Relaxed surfaces of PbW2O6 (Fm-3m)

Miller indices refer to the conventional cell with roughly a = 7.8 Å. A slab's termination, or an adsorbate's site, needn't be the most stable one. Unless it was free, the lattice is the bulk crystal's, which may come from another functional.

A (311) slab (60 O, 10 Pb and 20 W atoms), relaxed in r2SCAN with the first 28 atoms held:
90
Lattice="9.5494 0 0 3.1831 10.5573 0 0 0 26.4945" pbc="T T F"
W 3.183 4.799 11.484
W 4.775 10.077 11.484
O 3.183 0.48 12.072
O 3.979 3.119 12.072
O 8.754 3.119 12.072
O 4.775 5.759 12.072
O 5.57 8.398 12.072
O 10.345 8.398 12.072
W 4.775 1.44 12.66
W 6.366 6.718 12.66
Pb 1.592 2.399 13.247
O 6.366 2.399 13.247
O 2.387 5.039 13.247
O 7.162 5.039 13.247
Pb 3.183 7.678 13.247
O 7.958 7.678 13.247
O 3.979 10.317 13.247
O 8.754 10.317 13.247
W 7.958 3.359 13.835
W 9.549 8.638 13.835
O 3.979 1.68 14.423
O 8.754 1.68 14.423
O 9.549 4.319 14.423
O 5.57 6.958 14.423
O 10.345 6.958 14.423
O 11.141 9.598 14.423
W 0 0 15.01
W 1.592 5.279 15.01
O 4.079 4.559 6.754
O 2.822 0.283 7.194
O 9.024 6.085 7.527
O 8.767 10.49 7.715
Pb 11.196 5.52 7.913
Pb 0.752 0.388 8.156
W 5.016 4.238 8.182
W 7.077 9.888 8.284
O 5.544 2.524 8.391
O 6.466 5.305 8.352
O 0.788 2.597 8.544
O 7.37 8.08 8.475
O 11.718 7.636 8.562
W 8.125 6.27 9.08
W 6.346 0.829 9.247
O 7.912 1.912 9.635
O 3.965 4.585 9.608
O 5.683 9.916 9.647
O 8.761 4.572 9.725
O 10.405 9.813 9.72
O 9.505 7.213 9.907
W 9.6 2.872 10.222
W 11.234 8.124 10.26
O 7.122 6.469 10.819
O 3.238 9.076 10.828
O 0.792 1.186 10.853
O 5.652 1.27 10.918
O 1.606 3.817 10.874
O 2.42 6.469 10.939
Pb 6.612 3.854 11.047
Pb 8.035 9.03 11.061
Pb 6.176 1.143 15.458
Pb 7.83 6.172 15.469
O 1.597 0.931 15.643
O 3.157 6.24 15.584
O 8.741 8.955 15.582
O 2.362 3.593 15.65
O 7.181 3.586 15.651
O 3.947 8.888 15.653
W 4.701 7.214 16.225
W 3.148 1.98 16.284
O 5.586 5.519 16.644
O 4.778 2.886 16.762
O 10.283 5.623 16.828
O 6.331 8.142 16.805
O 3.992 0.147 16.939
O 8.831 0.265 16.908
W 7.988 8.914 17.294
W 6.197 3.966 17.507
O 2.38 2.007 17.938
O 3.973 7.251 17.929
O 7.865 5.032 18.048
Pb 4.921 10.37 18.031
O 7.076 2.226 18.148
O 9.569 9.923 18.091
W 9.172 6.326 18.215
W 7.736 0.547 18.328
Pb 2.909 5.38 18.475
O 8.098 7.78 18.818
O 5.354 4.269 18.994
O 10.539 6.473 19.35
O 8.695 0.294 19.743

A (311) slab (30 O, 5 Pb and 10 W atoms), relaxed in r2SCAN with the first 18 atoms held:
45
Lattice="5.5134 0 0 -2.7567 9.1429 0 0 0 25.9068" pbc="T T F"
O 0 4.156 10.896
Pb 2.757 4.156 10.896
O -1.378 8.727 10.896
O 1.378 8.727 10.896
W 2.757 0.831 11.484
O 1.378 2.078 12.072
O 4.135 2.078 12.072
O 2.757 6.649 12.072
W 0 3.325 12.66
Pb 0 0 13.247
O 2.757 0 13.247
O -1.378 4.571 13.247
O 1.378 4.571 13.247
W 2.757 5.818 13.835
O 0 2.494 14.423
O -1.378 7.065 14.423
O 1.378 7.065 14.423
W 0 8.312 15.01
O 2.042 2.483 6.658
Pb 1.525 8.051 6.801
O 4.1 1.068 7.572
O 0.203 6.25 7.617
W 3.076 2.446 8.028
O 4.245 3.85 8.274
O 2.753 8.032 8.559
O 1.473 3.969 8.706
W 0.135 5.169 9.039
O 2.642 1.741 9.737
O -1.444 6.107 9.823
O 1.343 6.242 9.963
W 2.793 7.507 10.297
Pb 0.01 4.84 15.427
O 4.134 0.41 15.543
O 1.35 0.384 15.626
O 2.815 4.955 15.617
W -0.014 1.537 16.297
O 1.349 2.872 16.849
O 4.097 2.903 16.846
O 0.113 7.401 16.813
W 2.709 4.107 17.264
O -0.201 0.686 17.896
O -1.317 5.316 18.018
W 0.364 6.009 18.128
Pb 0.543 8.987 18.619
O 1.655 4.85 18.771

A (100) slab (36 O, 6 Pb and 12 W atoms), relaxed in r2SCAN with the first 24 atoms held:
54
Lattice="5.5134 0 0 0 11.0267 0 0 0 26.4356" pbc="T T F"
O 2.757 0 11.269
O 0 2.757 11.269
Pb 2.757 2.757 11.269
O 2.757 5.513 11.269
O 0 8.27 11.269
Pb 2.757 8.27 11.269
W 2.757 0 13.218
O 1.378 1.378 13.218
O 4.135 1.378 13.218
W 0 2.757 13.218
O 1.378 4.135 13.218
O 4.135 4.135 13.218
W 2.757 5.513 13.218
O 1.378 6.892 13.218
O 4.135 6.892 13.218
W 0 8.27 13.218
O 1.378 9.648 13.218
O 4.135 9.648 13.218
Pb 0 0 15.167
O 2.757 0 15.167
O 0 2.757 15.167
Pb 0 5.513 15.167
O 2.757 5.513 15.167
O 0 8.27 15.167
Pb 0 10.632 7.31
O 0 8.452 7.448
O 2.757 10.938 7.428
O 1.354 1.395 9.231
O 4.16 1.395 9.231
W 2.757 10.986 9.22
O 1.382 4.095 9.268
O 4.132 4.095 9.268
O 1.388 6.839 9.284
O 4.125 6.839 9.284
W 0 8.156 9.272
W 0 2.764 9.444
W 2.757 5.485 9.426
O 1.381 9.637 9.364
O 4.132 9.637 9.364
W 2.757 0.035 17.004
W 0 2.748 16.999
O 1.383 6.899 17.07
O 4.131 6.899 17.07
O 1.366 1.375 17.162
O 4.147 1.375 17.162
O 1.364 4.105 17.162
O 4.15 4.105 17.162
W 2.757 5.432 17.173
W 0 8.265 17.21
O 1.393 9.682 17.191
O 4.121 9.682 17.191
O 2.757 5.699 18.98
O 0 8.181 19.01
Pb 2.757 7.915 19.093

A (210) slab (36 O, 6 Pb and 12 W atoms), relaxed in r2SCAN with the first 18 atoms held:
54
Lattice="7.7971 0 0 -3.8985 8.7174 0 0 0 24.3291" pbc="T T F"
O 0 0.872 10.857
W 1.949 0.872 10.857
O 3.899 0.872 10.857
W 5.848 0.872 10.857
O -1.949 5.23 10.857
O 1.949 5.23 10.857
O 1.949 2.615 11.729
O 5.848 2.615 11.729
Pb 0 6.974 11.729
O 1.949 0 12.6
O 5.848 0 12.6
W -1.949 4.359 12.6
O 0 4.359 12.6
W 1.949 4.359 12.6
O 3.899 4.359 12.6
Pb 0 1.743 13.472
O -1.949 6.102 13.472
O 1.949 6.102 13.472
Pb 0 0.167 6.806
O 3.899 2.782 7.471
O -2.285 7.367 7.579
O 2.285 7.367 7.579
O 0 2.793 7.71
W 1.963 2.866 7.786
W 5.835 2.866 7.786
O -1.912 4.7 7.873
O 1.912 4.7 7.873
O 1.941 1.482 8.966
O 5.856 1.482 8.966
W -1.96 6.334 8.984
W 1.96 6.334 8.984
O 0 6.297 9.062
O 3.899 6.044 9.23
Pb 3.899 3.79 10.131
O -1.923 7.839 10.126
O 1.923 7.839 10.126
O 1.939 3.47 14.335
O 5.858 3.47 14.335
O 3.899 7.782 14.296
W -2.015 7.755 14.353
W 2.015 7.755 14.353
O 0 7.814 14.53
O 1.834 0.786 15.34
O 5.963 0.786 15.34
O 3.899 2.335 15.863
W 1.987 2.609 15.936
W 5.811 2.609 15.936
O 0 2.622 16.034
O -2.021 6.872 16.076
O 2.021 6.872 16.076
Pb 0 7.681 16.854
Pb 3.899 5.652 17.112
O 2.222 3.785 17.259
O 5.575 3.785 17.259

A (221) slab (48 O, 8 Pb and 16 W atoms), relaxed in r2SCAN with the first 30 atoms held:
72
Lattice="5.5134 0 0 0 16.5401 0 0 0 25.1361" pbc="T T F"
O 0 4.594 10.619
Pb 2.757 4.594 10.619
O 2.757 12.865 10.619
W 0 2.757 11.269
O 1.378 6.892 11.269
O 4.135 6.892 11.269
W 2.757 11.027 11.269
O 1.378 15.162 11.269
O 4.135 15.162 11.269
O 0 0.919 11.918
Pb 0 9.189 11.918
O 2.757 9.189 11.918
O 1.378 3.216 12.568
O 4.135 3.216 12.568
W 2.757 7.351 12.568
O 1.378 11.486 12.568
O 4.135 11.486 12.568
W 0 15.621 12.568
O 2.757 5.513 13.218
O 0 13.783 13.218
Pb 2.757 13.783 13.218
W 2.757 3.676 13.868
O 1.378 7.811 13.868
O 4.135 7.811 13.868
W 0 11.946 13.868
O 1.378 16.081 13.868
O 4.135 16.081 13.868
Pb 0 1.838 14.517
O 2.757 1.838 14.517
O 0 10.108 14.517
O 2.658 1.082 7.17
O 5.208 10.887 7.388
O 2.718 3.567 7.738
O 1.979 9.344 7.679
W 2.739 5.334 7.828
Pb 3.337 12.019 8.026
Pb 5.479 15.748 8.192
O 4.228 6.046 8.501
O 1.28 6.114 8.495
W 0.566 9.816 8.535
O 1.521 14.348 8.634
O 4.122 14.141 8.698
W 2.75 1.697 8.795
O 5.408 8.294 9.306
O 2.835 0.018 9.534
O 1.336 2.314 9.822
O 4.178 2.375 9.798
O 3.933 10.655 9.861
W 5.504 6.432 10.025
O 1.228 10.672 10
W 2.739 14.677 10.023
W 2.748 0 15.111
W 5.495 8.295 15.113
O 3.984 12.301 15.136
O 1.422 4.057 15.338
O 4.093 4.118 15.314
O 1.177 12.317 15.275
O 0.078 6.414 15.602
O 2.652 14.678 15.83
W 5.507 4.735 16.341
O 1.365 8.832 16.438
O 4.277 8.625 16.502
O 4.037 0.318 16.641
O 1.471 0.386 16.635
W 3.323 13.156 16.601
Pb 2.722 7.224 16.944
Pb 0.58 10.953 17.11
W 5.496 1.098 17.308
O 5.475 2.865 17.398
O 4.736 13.628 17.457
O 2.452 12.085 17.748
O 5.415 5.35 17.966
